Relaxed structures: Fm-3m NaBr(100) on I4/mmm K2UO4(001)

1 cell of NaBr(100) on 1 of K2UO4(001), with [01-1] along [010]; the film is strained by +3.5% and +3.5% in the plane and −1.2% along its normal. The learned potential PET-MAD placed the film on the substrate, for up to three pairs of terminations. DFT then relaxed up to 6 Å on each side of the interface, with the rest of the substrate held and the rest of the film rigid, and the same atoms of each slab alone.

The interface (7 Br, 6 K, 7 Na, 12 O and 3 U atoms), relaxed in r2SCAN+rVV10:
35
Lattice="4.3129 0 0 0 4.3129 0 0 0 50.4" pbc="T T F"
K 2.154 2.157 6.547
O 4.308 0.007 6.598
O 2.152 0.001 8.502
U 4.309 0.004 8.515
O 4.304 2.16 8.508
O 4.309 0.005 10.444
K 2.156 2.163 10.511
K 0 0 13.063
O 2.156 2.156 13.122
O 2.156 0 15.058
O 0 2.156 15.058
U 2.156 2.156 15.058
O 2.156 2.156 16.994
K 0 0 17.053
K 2.157 2.157 19.624
O 0.003 0 19.69
U 0.002 0 21.62
O 2.159 0 21.601
O 0.003 2.157 21.601
K 2.161 2.155 23.453
O 0.001 0.001 23.551
Na 4.305 0.003 26.161
Br 2.144 2.16 26.46
Br 4.299 0.007 29.23
Na 2.143 2.163 29.306
Na 4.297 0.013 32.176
Br 2.141 2.17 32.176
Br 4.297 0.013 35.085
Na 2.141 2.17 35.085
Na 4.297 0.013 37.994
Br 2.141 2.17 37.994
Br 4.294 0.009 40.892
Na 2.152 2.173 40.929
Na 4.3 0.011 43.757
Br 2.141 2.164 43.873

The strained slab of Fm-3m NaBr(100) alone (7 Br and 7 Na atoms), relaxed in r2SCAN+rVV10:
14
Lattice="4.3129 0 0 0 4.3129 0 0 0 30.72" pbc="T T F"
Br 2.139 2.162 6.572
Na 4.308 0.002 6.69
Na 2.142 2.175 9.51
Br 4.293 0.007 9.55
Na 4.294 0.013 12.45
Br 2.137 2.17 12.45
Br 4.294 0.013 15.359
Na 2.137 2.17 15.359
Na 4.294 0.013 18.268
Br 2.137 2.17 18.268
Br 4.291 0.009 21.166
Na 2.148 2.174 21.203
Na 4.297 0.011 24.031
Br 2.138 2.164 24.148
